Relaxed surfaces of PTm2S2Li (P-3m1)

Miller indices refer to the conventional cell with roughly a = 3.9 Å, c = 9.3 Å. A slab's termination, or an adsorbate's site, needn't be the most stable one. Unless it was free, the lattice is the bulk crystal's, which may come from another functional.

A (0001) slab (4 Li, 4 P, 8 S and 8 Tm atoms), relaxed in r2SCAN:
24
Lattice="3.8867 0 0 0 6.732 0 0 0 34.0269" pbc="T T F"
Li 0 0.053 8.267
S 0 2.206 9.235
S 1.943 5.658 9.157
Tm 1.943 1.147 10.72
Tm 0 4.454 10.655
P 1.943 3.388 12.324
P 0 6.71 12.34
Tm 0 2.241 13.976
Tm 1.943 5.614 13.98
S 1.943 1.13 15.458
S 0 4.479 15.467
Li 1.943 3.371 17.004
Li 0 6.727 17.023
S 0 2.236 18.569
S 1.943 5.619 18.56
Tm 0 4.484 20.047
Tm 1.943 1.125 20.051
P 1.943 3.388 21.687
P 0 6.71 21.703
Tm 0 2.219 23.307
Tm 1.943 5.644 23.372
S 1.943 1.16 24.792
S 0 4.44 24.87
Li 1.943 3.313 25.76

A (0001) slab (6 Li, 6 P, 12 S and 12 Tm atoms), relaxed in r2SCAN with the first 14 atoms held:
36
Lattice="3.8867 0 0 0 6.732 0 0 0 43.3904" pbc="T T F"
Li 0 0 17.013
Li 1.943 3.366 17.013
S 0 2.244 18.565
S 1.943 5.61 18.565
Tm 1.943 1.122 20.05
Tm 0 4.488 20.05
P 0 0 21.695
P 1.943 3.366 21.695
Tm 0 2.244 23.341
Tm 1.943 5.61 23.341
S 1.943 1.122 24.825
S 0 4.488 24.825
Li 0 0 26.377
Li 1.943 3.366 26.377
Li 0 0.053 8.267
S 0 2.206 9.235
S 1.943 5.658 9.157
Tm 1.943 1.147 10.72
Tm 0 4.454 10.655
P 1.943 3.388 12.324
P 0 6.71 12.34
Tm 0 2.241 13.976
Tm 1.943 5.614 13.98
S 1.943 1.13 15.458
S 0 4.479 15.467
S 0 2.236 27.932
S 1.943 5.619 27.924
Tm 1.943 1.125 29.414
Tm 0 4.484 29.411
P 1.943 3.388 31.05
P 0 6.71 31.066
Tm 0 2.219 32.671
Tm 1.943 5.644 32.736
S 1.943 1.16 34.155
S 0 4.44 34.234
Li 1.943 3.313 35.123
